Relaxed structures from a DFT study of Zn on Si's site next to Zn on Si's site in Si (Fd-3m)

They can include metastable forms, forms that only their symmetry keeps from distorting, and reference structures, such as a clean host or a free molecule. Many lattices were held, and may come from another functional. Learned potentials proposed many of the starting structures, and made any amorphous part.

A supercell with the defect (214 Si and 2 Zn atoms, charge -2), relaxed in r2SCAN:
216
Lattice="16.3327 0 0 0 0 16.3327 0 -16.3327 0" pbc="T T T"
Si 0.681 -15.654 0.678
Si 11.577 -15.655 0.668
Si 6.136 -15.649 0.686
Si 3.405 -12.925 0.684
Si 8.851 -12.931 0.676
Si 14.293 -12.939 0.668
Si 0.68 -10.207 0.682
Si 6.124 -10.206 0.683
Si 11.569 -10.213 0.675
Si 3.399 -7.48 0.691
Si 8.844 -7.485 0.682
Si 14.288 -7.498 0.683
Si 0.679 -4.763 0.684
Si 6.118 -4.761 0.691
Si 11.564 -4.766 0.681
Si 3.401 -2.041 0.685
Si 8.845 -2.04 0.682
Si 14.293 -2.042 0.676
Si 4.767 -14.288 2.041
Si 10.214 -14.294 2.031
Si 15.653 -14.291 2.038
Si 2.044 -11.557 2.039
Si 7.487 -11.569 2.04
Si 12.932 -11.575 2.031
Si 4.762 -8.842 2.047
Si 10.208 -8.849 2.039
Si 15.651 -8.847 2.04
Si 7.481 -6.124 2.046
Si 12.927 -6.13 2.038
Si 10.196 -3.406 2.036
Si 15.651 -3.401 2.045
Si 2.039 -0.679 2.046
Si 7.487 -0.682 2.04
Si 12.931 -0.681 2.037
Si 2.039 -6.116 2.054
Si 4.755 -3.4 2.054
Si 14.293 -15.655 3.405
Si 3.404 -15.646 3.402
Si 8.841 -15.649 3.391
Si 0.681 -12.914 3.387
Si 6.122 -12.925 3.405
Si 11.57 -12.932 3.395
Si 3.399 -10.198 3.41
Si 8.844 -10.206 3.403
Si 14.287 -10.204 3.39
Si 0.673 -7.484 3.405
Si 6.116 -7.478 3.411
Si 11.563 -7.485 3.403
Si 8.836 -4.761 3.409
Si 14.284 -4.767 3.399
Si 3.385 -4.746 3.427
Si 0.674 -2.037 3.413
Si 6.124 -2.034 3.403
Si 11.551 -2.042 3.385
Si 2.037 -14.271 4.743
Si 15.65 -11.553 4.747
Si 12.907 -3.4 4.739
Si 10.19 -0.68 4.746
Si 7.486 -14.288 4.76
Si 12.928 -14.289 4.76
Si 4.76 -11.562 4.767
Si 10.208 -11.57 4.758
Si 2.038 -8.834 4.773
Si 7.48 -8.842 4.765
Si 12.927 -8.849 4.758
Si 4.753 -6.114 4.774
Si 10.2 -6.123 4.765
Si 15.651 -6.121 4.766
Si 2.024 -3.384 4.8
Si 7.473 -3.4 4.772
Si 4.763 -0.681 4.764
Si 15.649 -0.678 4.778
Si 11.544 -15.655 6.102
Si 0.692 -15.619 6.106
Si 6.125 -15.647 6.123
Si 3.402 -12.928 6.125
Si 8.843 -12.925 6.122
Si 14.294 -12.909 6.104
Si 0.678 -10.206 6.126
Si 6.117 -10.198 6.128
Si 11.563 -10.206 6.122
Si 3.384 -7.46 6.143
Si 8.836 -7.48 6.128
Si 14.284 -7.488 6.123
Si 11.564 -4.766 6.123
Si 6.1 -4.747 6.142
Si 14.252 -2.054 6.101
Si 3.38 -1.99 6.147
Si 8.842 -2.041 6.126
Si 0.628 -4.735 6.152
Si 12.906 -0.668 7.447
Si 4.784 -14.271 7.49
Si 10.204 -14.288 7.479
Si 15.639 -14.272 7.451
Si 2.037 -11.573 7.49
Si 7.488 -11.557 7.483
Si 12.927 -11.567 7.479
Si 10.196 -8.851 7.483
Si 4.753 -8.834 7.489
Si 15.651 -8.843 7.487
Si 2.022 -6.086 7.505
Si 7.473 -6.116 7.488
Si 12.908 -6.146 7.489
Si 4.727 -3.384 7.503
Si 10.21 -3.399 7.488
Si 15.565 -3.383 7.5
Si 7.481 -0.679 7.488
Si 2.032 -0.601 7.496
Zn 0.832 -2.192 8.695
Si 8.849 -15.654 8.846
Si 14.305 -15.672 8.76
Si 3.422 -15.619 8.835
Si 0.681 -12.947 8.846
Si 6.14 -12.914 8.846
Si 11.571 -12.934 8.846
Si 3.4 -10.206 8.848
Si 8.845 -10.207 8.847
Si 14.292 -10.212 8.846
Si 11.552 -7.502 8.845
Si 8.843 -4.763 8.848
Si 14.256 -4.783 8.834
Si 11.583 -2.044 8.844
Si 0.675 -7.476 8.852
Si 6.122 -7.484 8.854
Si 3.375 -4.735 8.899
Si 6.114 -2.037 8.853
Si 2.076 -14.272 10.221
Si 7.489 -14.291 10.207
Si 12.957 -14.319 10.156
Si 4.78 -11.553 10.209
Si 10.21 -11.57 10.201
Si 15.657 -11.578 10.203
Si 2.04 -8.843 10.209
Si 7.487 -8.847 10.208
Si 12.931 -8.849 10.206
Si 4.761 -6.121 10.209
Si 10.192 -6.14 10.209
Si 15.651 -6.108 10.209
Si 7.482 -3.401 10.209
Si 12.91 -3.435 10.22
Si 4.749 -0.678 10.21
Si 10.217 -0.685 10.202
Si 2.028 -3.383 10.295
Zn 15.501 -0.531 10.359
Si 0.767 -15.672 11.554
Si 6.122 -15.655 11.567
Si 11.605 -15.671 11.552
Si 14.309 -12.969 11.55
Si 3.423 -12.909 11.566
Si 8.859 -12.939 11.567
Si 0.681 -10.212 11.568
Si 6.136 -10.204 11.572
Si 11.578 -10.221 11.566
Si 3.404 -7.488 11.576
Si 8.844 -7.498 11.572
Si 14.294 -7.482 11.565
Si 0.693 -4.783 11.603
Si 6.128 -4.767 11.576
Si 11.548 -4.784 11.565
Si 3.426 -2.054 11.608
Si 14.301 -2.121 11.558
Si 8.851 -2.042 11.567
Si 4.767 -14.289 12.932
Si 10.232 -14.308 12.913
Si 15.704 -14.32 12.902
Si 2.048 -11.567 12.932
Si 7.496 -11.575 12.927
Si 12.948 -11.594 12.911
Si 10.215 -8.857 12.927
Si 4.769 -8.849 12.933
Si 15.653 -8.849 12.928
Si 7.489 -6.13 12.933
Si 12.929 -6.126 12.93
Si 10.207 -3.408 12.932
Si 15.64 -3.435 12.949
Si 7.49 -0.681 12.929
Si 12.952 -0.733 12.907
Si 2.038 -6.146 12.951
Si 4.788 -3.4 12.953
Si 2.08 -0.668 12.953
Si 3.425 -15.655 14.316
Si 8.859 -15.655 14.283
Si 14.308 -15.671 14.255
Si 0.681 -12.934 14.289
Si 6.132 -12.932 14.29
Si 11.579 -12.941 14.28
Si 3.405 -10.206 14.297
Si 8.852 -10.213 14.29
Si 14.293 -10.221 14.281
Si 0.682 -7.502 14.308
Si 6.123 -7.485 14.297
Si 11.572 -7.492 14.288
Si 3.404 -4.766 14.295
Si 8.846 -4.766 14.295
Si 14.295 -4.784 14.312
Si 0.683 -2.044 14.277
Si 6.142 -2.042 14.309
Si 11.569 -2.041 14.291
Si 7.496 -14.294 15.646
Si 12.947 -14.308 15.627
Si 10.216 -11.577 15.644
Si 15.659 -11.57 15.65
Si 12.933 -8.857 15.644
Si 10.21 -6.13 15.65
Si 2.039 -3.399 15.65
Si 15.658 -0.685 15.642
Si 2.048 -14.288 15.655
Si 4.769 -11.57 15.651
Si 2.044 -8.85 15.664
Si 7.488 -8.849 15.652
Si 4.762 -6.123 15.659
Si 15.651 -6.14 15.668
Si 7.491 -3.406 15.664
Si 12.928 -3.408 15.653
Si 4.781 -0.679 15.67
Si 10.208 -0.688 15.651
